Relaxed structures from a DFT study of antisite disorder in RuAl (Pm-3m); long-range order parameter 0.75, where 1 is ordered and 0 random

They can include metastable forms, forms that only their symmetry keeps from distorting, and reference structures, such as a clean host or a free molecule. Many lattices were held, and may come from another functional. Learned potentials proposed many of the starting structures, and made any amorphous part.

A periodic cell (106 Al and 106 Ru atoms), relaxed in PBEsol with the lattice free:
212
Lattice="-0.0082 -11.9761 5.9743 3.0012 -5.992 -11.9603 15.0219 3.0053 2.9894" pbc="T T T"
Ru 4.589 -7.597 -10.522
Al 10.494 -4.492 -10.415
Ru 3.087 -8.988 -9.082
Ru 3.044 -6.022 -8.99
Ru 6.02 -6.05 -8.998
Ru 9.03 -6.019 -8.983
Ru 12.137 -6.019 -9.005
Al 6.081 -8.928 -8.901
Al 10.515 -7.518 -7.486
Al 10.558 -4.564 -7.545
Ru 4.5 -13.579 -7.444
Al 10.507 -10.455 -7.434
Al 13.399 -7.609 -7.357
Al 4.415 -7.433 -7.376
Al 7.615 -7.387 -7.362
Al 4.429 -4.683 -7.397
Al 7.604 -4.596 -7.442
Al 13.392 -4.39 -7.378
Al 16.518 -4.348 -7.378
Al 4.323 -10.471 -7.341
Al 7.646 -10.472 -7.334
Ru 5.973 -3.011 -6.237
Ru 5.992 -8.963 -6.124
Ru 15.019 -5.966 -6.106
Ru 9.096 -2.989 -6.09
Ru 3 -15.008 -5.97
Ru 11.949 -12.051 -6.026
Ru 2.838 -11.981 -5.983
Ru 5.981 -11.927 -6.046
Ru 2.947 -8.982 -5.971
Ru 6.021 -5.953 -5.964
Ru 11.962 -6.001 -6.021
Ru 3.012 -2.987 -6.029
Ru 11.924 -2.979 -5.956
Ru 6.039 -15.02 -5.883
Ru 9.002 -11.995 -5.885
Ru 11.999 -9.028 -5.923
Ru 9.035 -8.942 -5.929
Ru 2.833 -6.007 -5.947
Ru 9.038 -5.934 -5.921
Ru 15.011 -2.955 -5.856
Ru 15.027 -8.99 -5.844
Al 4.489 -16.617 -4.568
Al 4.484 -13.361 -4.589
Al 13.461 -10.583 -4.574
Al 13.487 -7.366 -4.571
Al 16.548 -7.389 -4.552
Al 13.419 -4.564 -4.563
Al 16.596 -4.587 -4.58
Ru 7.54 -1.73 -4.634
Al 16.699 -1.428 -4.599
Al 7.583 -16.595 -4.544
Al 10.499 -13.476 -4.464
Al 13.534 -13.489 -4.498
Al 16.568 -10.562 -4.535
Al 10.517 -10.467 -4.455
Al 4.484 -10.426 -4.496
Al 7.503 -10.408 -4.486
Al 4.51 -7.484 -4.502
Al 7.486 -7.451 -4.492
Al 10.518 -7.455 -4.469
Al 4.486 -4.482 -4.51
Ru 7.516 -4.283 -4.527
Al 13.376 -1.572 -4.505
Al 10.496 -1.468 -4.469
Ru 7.426 -13.493 -4.363
Al 10.513 -4.498 -4.449
Al 1.554 -4.364 -4.441
Ru 12.156 -8.944 -3.051
Ru 3.314 -14.993 -2.993
Al 5.963 -15.032 -2.97
Ru 8.946 -14.968 -2.997
Ru 11.978 -14.961 -3.007
Ru 3.034 -11.961 -2.994
Ru 12.016 -11.956 -3.024
Ru 6.026 -11.934 -3.018
Ru 9.011 -11.929 -2.991
Ru 6.009 -8.976 -2.998
Al 15.026 -9.023 -2.987
Ru 9.028 -8.945 -2.974
Ru 3.009 -5.974 -3.028
Ru 12.023 -5.976 -2.995
Ru 6.02 -5.917 -3.025
Ru 15.003 -5.926 -3.007
Ru 12.03 -2.967 -2.976
Al 15.096 -3.047 -3.028
Ru 5.959 -2.896 -2.987
Ru 9.05 -2.942 -2.951
Ru 3.001 -2.829 -2.996
Ru 15.007 -15.03 -2.949
Ru 15.005 -11.921 -2.907
Ru 3.041 -8.979 -2.938
Ru 8.982 -5.944 -2.937
Al 1.529 -4.513 -1.667
Al 10.548 -13.4 -1.552
Al 1.435 -7.509 -1.569
Al 7.434 -7.498 -1.572
Al 10.614 -7.54 -1.594
Al 7.432 -4.432 -1.593
Al 10.601 -4.441 -1.567
Al 13.519 -1.493 -1.567
Al 13.432 -13.549 -1.546
Al 7.569 -13.365 -1.493
Al 4.461 -13.279 -1.454
Al 1.491 -10.482 -1.535
Al 13.319 -10.467 -1.512
Al 4.51 -10.43 -1.469
Al 7.529 -10.411 -1.479
Ru 10.494 -10.421 -1.517
Al 4.545 -7.466 -1.542
Al 4.483 -4.505 -1.54
Al 1.426 -1.502 -1.525
Ru 10.539 -1.297 -1.452
Ru 16.481 -13.357 -1.392
Al 16.702 -10.57 -1.401
Al 13.452 -7.398 -1.433
Al 16.556 -7.396 -1.407
Al 13.42 -4.551 -1.434
Al 16.586 -4.594 -1.397
Al 4.524 -1.578 -1.392
Al 7.604 -1.636 -1.373
Ru 15.019 -2.994 -0.171
Ru 3.006 -0.004 -0.167
Ru 15.019 -9.106 -0.134
Ru 2.96 -6.021 -0.128
Ru 6.078 -0.013 -0.127
Ru 6.052 -11.966 0.049
Ru 9.046 -11.956 -0.007
Ru 12.075 -11.97 0.01
Al 14.895 -11.955 0.012
Ru 3.003 -8.922 -0.012
Ru 11.995 -8.942 0.005
Ru 9.025 -8.8 0.007
Ru 6 -5.96 0.037
Ru 11.884 -5.962 0.037
Ru 14.975 -6 0
Al 9.062 -5.942 -0.023
Ru 9.007 -3.157 -0.005
Ru 5.949 -3.08 0.022
Ru 2.953 -3.019 -0.003
Ru 11.981 -2.917 -0.026
Ru 0.007 -0.062 0.031
Ru 14.872 0.025 0.032
Al 12.106 0.059 -0.02
Ru 2.973 -11.933 0.08
Ru 5.999 -8.891 0.108
Ru 8.959 -0.018 0.064
Al 4.519 -13.564 1.321
Al 4.491 -10.443 1.346
Al 7.621 -10.392 1.348
Al 1.38 -13.561 1.365
Al 10.509 -10.454 1.447
Al 1.461 -7.541 1.449
Al 13.584 -1.669 1.42
Al 4.572 -1.434 1.393
Ru 1.496 -10.388 1.487
Al 16.608 -10.405 1.498
Al 13.453 -10.349 1.502
Al 13.501 -7.456 1.496
Al 7.517 -7.41 1.517
Ru 4.359 -7.268 1.517
Al 1.581 -4.59 1.503
Al 13.501 -4.457 1.494
Al 7.472 -1.581 1.537
Al 10.376 -1.639 1.455
Al 10.407 1.596 1.512
Al 13.563 1.673 1.495
Al 10.589 -7.517 1.6
Ru 4.299 -4.674 1.58
Al 7.401 -4.433 1.597
Al 10.626 -4.39 1.606
Ru 15.002 -12.055 2.78
Al 6.212 -12.154 2.892
Al 2.905 -11.97 2.922
Ru 8.875 -11.997 2.94
Ru 12.043 -11.963 2.933
Ru 15.038 -8.956 2.931
Al 5.892 -8.822 2.921
Ru 9.015 -5.975 2.924
Ru 3.115 -9 3.033
Ru 9.005 -8.996 3.011
Ru 11.974 -9.02 3.027
Ru 0.111 -6.027 3.018
Ru 12.021 -5.952 3.009
Ru 15.014 -5.986 2.984
Ru 5.864 -3.002 2.998
Ru 8.992 -3.039 3.014
Ru 15.069 -2.89 2.977
Ru 12.038 -2.831 3.025
Al 15.05 -0.058 3.019
Ru 6.013 -6.018 3.057
Al 11.885 -0.026 3.122
Al 2.952 -6.053 3.202
Al 13.593 -10.411 4.355
Ru 10.48 -10.666 4.47
Al 1.414 -10.433 4.511
Al 7.608 -10.431 4.539
Ru 7.495 -7.522 4.454
Al 10.519 -7.468 4.492
Al 13.48 -7.503 4.459
Al 10.524 -4.492 4.517
Al 13.507 -4.468 4.482
Al 4.525 -10.459 4.579
Al 13.544 -1.63 4.642
Al 4.528 -7.48 4.719
Ru 15.058 -8.955 5.928
Ru 11.979 -9.096 5.972
Ru 6.041 -8.991 5.973
Ru 9.024 -8.994 5.973
Ru 12.024 -6.013 6.011
Ru 14.999 -6.004 5.961
Al 13.487 -7.503 7.495

A periodic cell (106 Al and 106 Ru atoms), relaxed in PBEsol with the lattice free:
212
Lattice="-2.9979 6.0109 -11.9954 2.9924 -11.9851 -5.9782 -14.9441 -2.9899 -0.0036" pbc="T T T"
Ru -0.034 -5.98 -17.945
Al -7.581 -4.603 -16.6
Al -4.364 -4.567 -16.571
Al -13.483 -7.473 -16.454
Al -10.506 -7.499 -16.48
Al -1.481 -4.481 -16.526
Al -7.489 -7.518 -16.381
Al -4.413 -7.513 -16.421
Al -6.032 -3.152 -15.135
Ru -8.867 -2.944 -15.059
Ru -11.956 -8.977 -14.982
Ru -8.975 -8.999 -14.973
Ru -0.001 -6.102 -14.987
Ru -14.972 -5.961 -14.997
Ru -11.957 -5.968 -15.005
Ru -9.025 -6.042 -15.006
Ru -2.904 -5.998 -15.018
Ru -5.958 -5.884 -15.006
Ru -2.95 -3.012 -14.981
Ru -11.936 -2.945 -15.035
Al -7.587 -4.626 -13.61
Al -10.512 -4.389 -13.596
Ru -4.7 -1.656 -13.645
Ru -7.674 1.471 -13.592
Al -10.484 -10.503 -13.487
Al -10.546 -7.512 -13.516
Ru -13.471 -7.434 -13.506
Al -4.39 -7.353 -13.536
Al -4.348 -4.555 -13.526
Al -13.455 -4.464 -13.53
Al -1.423 -4.516 -13.466
Al -7.476 -1.568 -13.536
Al -1.489 -1.473 -13.477
Al -4.344 1.65 -13.547
Al -13.378 -10.391 -13.429
Al -1.561 -7.411 -13.363
Al -16.506 -1.572 -13.383
Al -13.366 -1.55 -13.448
Ru -10.384 -1.48 -13.423
Al -10.501 1.561 -13.38
Ru -7.565 -7.406 -13.346
Al -5.969 0.098 -12.215
Ru -14.931 0.009 -12.083
Ru -11.95 -8.952 -11.967
Ru -8.936 -8.929 -11.996
Al -5.965 -8.877 -12.027
Ru 0.029 -8.918 -11.997
Ru -14.925 -5.96 -11.997
Ru 0.044 -5.975 -11.972
Ru -11.896 -5.949 -11.972
Ru -6.008 -5.83 -11.965
Ru -8.832 -3.16 -12.002
Ru -14.945 -3.002 -12.005
Ru -11.922 -2.986 -12.003
Ru -2.992 -2.993 -12.029
Ru -8.874 -0.064 -12.01
Ru -3.133 -0.031 -12.025
Ru -6.006 2.877 -12.024
Ru -14.93 3.047 -12.026
Ru -3.106 -8.937 -11.945
Al -9.057 -5.903 -11.906
Ru -2.978 -5.927 -11.946
Al -5.96 -3.109 -11.938
Ru -11.938 0.009 -11.939
Ru -12.012 2.965 -11.943
Ru -2.928 3.044 -11.919
Ru -8.988 3.054 -11.923
Al -16.35 1.612 -10.591
Al -4.426 1.566 -10.618
Al -4.584 4.521 -10.619
Al -7.431 -10.469 -10.463
Al -4.487 -10.467 -10.475
Al -10.536 -10.419 -10.493
Al -13.445 -7.463 -10.477
Ru -10.422 -7.499 -10.51
Al -1.474 -7.423 -10.48
Al -13.465 -4.461 -10.468
Al -1.46 -4.483 -10.456
Al -13.498 -1.505 -10.491
Al -10.46 -1.535 -10.459
Al -4.326 -1.548 -10.482
Al -1.536 -1.452 -10.483
Al -1.474 1.406 -10.542
Al -13.5 1.488 -10.505
Ru -10.447 1.501 -10.486
Al -13.433 -10.453 -10.442
Al -7.485 -7.434 -10.379
Al -4.432 -7.309 -10.438
Al -4.379 -4.517 -10.351
Al -10.546 -4.378 -10.359
Al -7.611 -1.556 -10.435
Al -7.551 1.623 -10.446
Al -7.449 -4.459 -10.253
Ru -5.923 -8.948 -9.057
Ru -11.881 -11.958 -8.969
Al -8.957 -12.029 -8.969
Ru -5.905 -12.02 -9.005
Ru -8.926 -9.043 -8.975
Ru -0.076 -9.003 -8.964
Ru -3.01 -8.911 -8.988
Ru -11.936 -6 -9.005
Ru -8.989 -5.976 -9.003
Ru -5.972 -5.956 -8.952
Ru 0.04 -5.993 -8.955
Ru -14.953 -5.929 -9.022
Ru -8.988 -2.979 -8.953
Ru -2.977 -2.998 -8.973
Ru -12.029 -2.944 -8.95
Ru -5.946 -2.809 -9.04
Ru -15.059 0.019 -9.036
Ru -11.984 0.011 -9.039
Ru -8.885 0.04 -9
Ru -5.839 2.89 -8.976
Al -2.997 3.14 -9.03
Ru -11.937 -8.953 -8.89
Ru -2.941 -5.983 -8.906
Ru -14.999 -2.967 -8.895
Al -5.929 -0.034 -8.894
Ru -3.16 0.133 -8.948
Ru -8.961 3.078 -8.855
Ru -1.703 -10.555 -7.565
Al -1.574 -1.548 -7.578
Al -10.518 1.444 -7.585
Al -10.462 -10.491 -7.488
Ru -7.427 -10.54 -7.546
Ru -4.309 -10.535 -7.538
Al 1.516 -10.454 -7.469
Al 1.418 -7.578 -7.54
Al -7.458 -7.473 -7.48
Al -13.529 -7.379 -7.549
Al -10.401 -7.421 -7.534
Al -4.479 -7.425 -7.456
Al -13.388 -4.554 -7.541
Al -10.524 -4.498 -7.481
Al -7.458 -4.476 -7.471
Al -4.491 -4.467 -7.469
Al -1.434 -4.47 -7.486
Al -10.507 -1.458 -7.493
Al -13.442 -1.39 -7.527
Al -7.46 1.531 -7.489
Al -1.514 1.572 -7.528
Al -10.562 -13.519 -7.398
Al -1.479 -7.471 -7.447
Al -4.384 -1.552 -7.36
Al -7.552 -1.549 -7.418
Al -4.477 1.564 -7.27
Ru -0.003 -11.993 -6.055
Ru -5.926 -9.044 -6.074
Ru -8.946 -11.984 -6.049
Ru -5.982 -12.044 -6.004
Ru -11.963 -11.871 -5.961
Al -12.002 -8.958 -5.986
Ru -9.003 -9.027 -6.05
Ru -2.979 -9.02 -5.955
Ru -0.059 -9.011 -6.013
Ru -8.974 -5.981 -5.988
Ru 0.034 -6.032 -5.963
Al -15.016 -3.017 -6.038
Ru -12.057 -2.978 -5.989
Ru -9.039 -3.012 -6.049
Ru -5.988 -2.964 -5.988
Ru -2.955 -2.997 -5.962
Ru 0.011 -2.877 -5.98
Ru -14.967 -0.02 -5.999
Ru -5.992 0.009 -5.968
Ru -2.854 0.049 -5.999
Ru -8.979 0.105 -6.032
Ru -2.993 -12.066 -5.947
Ru -11.964 -6.092 -5.865
Ru -5.99 -5.98 -5.874
Ru -2.936 -5.961 -5.946
Ru -11.969 0.063 -5.905
Al -7.586 -1.56 -4.651
Al -7.467 -10.476 -4.553
Al -7.516 -7.587 -4.615
Al -4.427 -7.457 -4.609
Al -7.555 -4.403 -4.585
Al -4.483 -4.383 -4.555
Al -10.409 -1.538 -4.602
Al -13.637 -7.472 -4.499
Al -10.286 -7.461 -4.493
Al -13.419 -4.452 -4.48
Al -1.443 -4.467 -4.491
Al -10.453 -4.439 -4.512
Al -13.496 -1.469 -4.529
Ru -4.39 -1.445 -4.488
Al -4.466 1.567 -4.538
Al -10.401 -10.533 -4.443
Al 1.398 -7.534 -4.445
Al -1.528 -1.575 -4.405
Al -1.549 1.611 -4.417
Ru -1.563 -7.522 -4.298
Ru -11.961 -8.855 -3.114
Al -6.064 -6.045 -3.064
Ru -14.973 -2.965 -3.078
Al -6.006 -0.168 -3.058
Ru -8.855 -5.977 -2.951
Ru -3.042 -5.863 -2.98
Ru -8.944 -2.993 -3.009
Ru -2.988 -3.024 -2.961
Ru -11.953 -2.867 -3.004
Ru -5.997 -2.894 -2.955
Ru 0.139 -2.941 -2.958
Ru -3.042 0.018 -3.001
Al -11.999 -6.062 -2.948
Ru -0.039 -6.025 -2.946
Ru -10.464 -4.548 -1.586
Al -13.468 -4.363 -1.465
Al -10.387 -1.567 -1.471
Al -1.473 -1.502 -1.497
Al -7.556 -1.578 -1.402
Al -4.399 -1.565 -1.434

A periodic cell (106 Al and 106 Ru atoms), relaxed in PBEsol with the lattice free:
212
Lattice="-0.0012 -5.9665 12.0366 -8.975 8.9536 6.0213 -11.9747 -8.96 -3.0132" pbc="T T T"
Al -13.46 -7.48 -1.619
Al -10.332 -7.615 -1.474
Al -6.209 -3.056 -0.063
Ru -12.027 -8.909 -0.02
Ru -14.894 -6.016 0.022
Al -12.081 -6.113 0.146
Ru -9.127 -6.011 0.052
Ru -8.857 -2.975 0.114
Al -4.579 -1.494 1.421
Al -10.554 -1.352 1.44
Al -7.46 -1.241 1.401
Al -7.559 -4.678 1.538
Al -16.445 -4.494 1.505
Al -4.493 -4.527 1.54
Al -13.442 -1.494 1.508
Al -1.404 -1.537 1.467
Al -4.416 1.575 1.505
Ru -13.719 -7.726 1.584
Al -10.477 -7.55 1.56
Al -10.473 -4.496 1.551
Al -13.502 -4.386 1.593
Ru -2.962 -0.019 2.773
Ru -12.029 -6.04 2.896
Ru -6.141 -2.927 2.867
Ru -3.055 -2.895 2.93
Al -8.949 -2.815 2.913
Ru -5.917 0.075 2.92
Ru -11.987 -8.994 3.009
Ru -14.939 -5.972 2.989
Ru -6.017 -5.969 2.992
Ru -17.913 -3.031 3.047
Ru -14.958 -2.978 3.036
Ru -11.829 -2.965 2.998
Ru -8.982 -0.056 3.033
Ru -17.918 -0.04 3.015
Ru -14.978 0.004 3.004
Ru -12.014 0.065 3.004
Ru -5.931 2.947 2.982
Ru -9.02 3.045 3.009
Al -8.914 -9.056 3.059
Ru -9.016 -6.051 3.064
Al -4.531 -4.426 4.425
Al -13.433 -10.548 4.539
Al -10.588 -4.586 4.476
Al -7.401 -4.555 4.495
Al -13.419 -4.446 4.511
Al -19.437 -1.548 4.528
Al -16.435 -1.504 4.545
Al -13.454 -1.485 4.509
Al -10.623 -1.313 4.522
Al -7.295 -1.304 4.508
Ru -4.31 -1.257 4.502
Ru -1.713 -1.327 4.533
Ru -4.307 1.308 4.539
Ru -16.455 1.437 4.5
Al -13.504 1.52 4.499
Al -10.486 1.504 4.533
Al -7.464 1.486 4.538
Al -7.418 4.432 4.546
Al -10.461 4.469 4.541
Ru -13.472 4.609 4.522
Al -10.57 -10.562 4.562
Al -13.435 -7.383 4.564
Al -10.556 -7.385 4.578
Al -7.39 -7.375 4.593
Al -16.463 -4.482 4.556
Ru -12 -8.983 5.947
Ru -8.962 -8.917 5.851
Ru -6.004 -2.933 5.925
Ru -15.048 -8.93 5.974
Ru -11.991 -5.956 6.04
Ru -14.94 -5.94 6.041
Ru -17.949 -2.97 6.016
Ru -14.911 -3.001 6.001
Ru -3.056 -3.003 5.984
Ru -11.881 -2.943 5.989
Ru -8.953 -0.124 6.031
Ru -14.976 0.029 6.015
Ru -12.033 0.063 6.05
Ru -5.94 2.937 5.989
Ru -14.974 3.05 5.979
Ru -12.022 3.03 5.987
Ru -8.989 2.981 6
Ru -8.951 5.932 6.042
Ru -11.986 -12.035 6.095
Ru -5.919 -5.92 6.079
Ru -8.971 -5.795 6.134
Al -9.048 -2.945 6.059
Ru -17.959 -0.054 6.15
Ru -11.978 5.956 6.054
Ru -5.916 0.004 6.207
Ru -3.047 -0.035 6.318
Al -10.399 -10.331 7.373
Al -10.546 -7.537 7.396
Al -7.543 -7.456 7.389
Al -16.351 -1.594 7.448
Al -13.49 -10.346 7.466
Al -13.464 -7.465 7.546
Al -16.473 -4.487 7.536
Al -10.704 -4.468 7.538
Al -7.288 -4.385 7.49
Al -19.586 -1.587 7.492
Al -13.47 -1.514 7.543
Al -16.427 1.531 7.455
Al -13.497 1.512 7.54
Al -10.482 1.502 7.513
Al -7.572 1.586 7.473
Al -4.445 1.696 7.531
Al -10.444 4.422 7.535
Al -7.468 4.452 7.547
Al -16.378 -7.391 7.62
Al -13.464 -4.479 7.562
Ru -4.467 -4.524 7.558
Al -1.616 -4.419 7.554
Al -4.507 -1.704 7.552
Al -7.46 -1.524 7.566
Al -10.592 -1.397 7.602
Al -11.847 -11.901 8.929
Ru -8.97 -3.143 8.904
Ru -9.174 -11.971 8.962
Ru -11.905 -9.019 9.012
Al -6.052 -8.996 8.979
Ru -8.92 -8.917 9.02
Ru -2.94 -6.059 9.039
Ru -18.061 -6.006 9.049
Al -9.122 -5.981 8.989
Ru -14.978 -3.01 9.028
Ru -11.977 -2.985 9.048
Ru -17.96 -2.872 9.024
Ru -15.087 0 9.034
Ru -12.044 0.015 9.043
Ru -8.935 -0.006 8.98
Al -5.901 0.047 8.999
Ru -11.985 3.005 9.019
Ru -9.038 5.989 9.046
Ru -14.903 -8.983 9.062
Ru -14.951 -5.971 9.063
Ru -11.87 -6.046 9.062
Al -5.797 -5.982 9.069
Ru -2.969 -2.983 9.081
Ru -5.989 2.906 9.064
Ru -8.979 2.99 9.126
Ru -5.963 -2.992 9.195
Ru -7.422 -7.272 10.346
Al -7.645 -1.545 10.433
Al -10.511 1.422 10.407
Al -10.579 4.578 10.405
Al -7.69 -10.66 10.501
Al -16.435 -7.5 10.516
Al -13.456 -7.477 10.548
Al -16.459 -4.493 10.528
Al -13.484 -4.481 10.533
Al -7.587 -4.474 10.53
Al -4.305 -4.45 10.546
Al -19.345 -4.383 10.511
Al -13.523 -1.524 10.51
Al -10.47 -1.519 10.466
Al -13.512 1.518 10.494
Al -7.458 1.492 10.5
Al -7.404 4.553 10.468
Ru -13.319 -10.547 10.56
Al -10.416 -10.363 10.589
Ru -4.643 -7.607 10.633
Al -10.492 -7.536 10.639
Al -1.57 -4.529 10.558
Al -10.571 -4.403 10.608
Al -16.333 -1.586 10.621
Al -4.295 -1.476 10.563
Ru -5.979 -0.166 11.904
Ru -11.95 -0.007 11.927
Ru -8.908 -0.021 11.933
Ru -14.903 -8.994 12.048
Ru -18.022 -5.995 12.046
Ru -3.033 -6.019 12.024
Ru -11.997 -5.942 12.021
Ru -8.993 -5.931 11.991
Ru -5.96 -5.738 12.002
Ru -17.958 -2.986 12.023
Al -6.015 -2.943 12.022
Ru -11.876 3.003 11.979
Al -9.028 3.001 11.988
Ru -9.044 5.856 12.042
Ru -11.951 -8.994 12.077
Ru -14.993 -5.998 12.059
Ru -14.946 -3.015 12.092
Ru -2.932 -2.961 12.059
Ru -11.952 -2.926 12.064
Ru -8.977 -2.944 12.069
Ru -14.92 0.021 12.17
Ru -19.538 -4.618 13.411
Al -13.269 1.503 13.395
Al -16.445 -7.501 13.54
Al -16.493 -4.485 13.547
Al -13.466 -4.467 13.538
Al -16.552 -1.562 13.456
Al -13.375 -1.513 13.497
Ru -10.471 -1.283 13.542
Al -7.358 1.337 13.496
Ru -10.415 1.366 13.458
Al -10.506 -4.447 13.563
Al -7.61 -4.437 13.631
Al -7.537 -1.449 13.633
Al -4.408 -1.429 13.605
Ru -20.902 -5.946 15.024
Ru -14.998 -2.906 15.042
Ru -5.956 -0.027 15.042
Al -9.019 2.803 15.042
Ru -11.993 -2.9 15.062
Ru -11.941 0.097 15.135
Ru -8.933 0.064 15.137
Al -10.482 1.431 16.71
Al -7.372 1.388 16.657
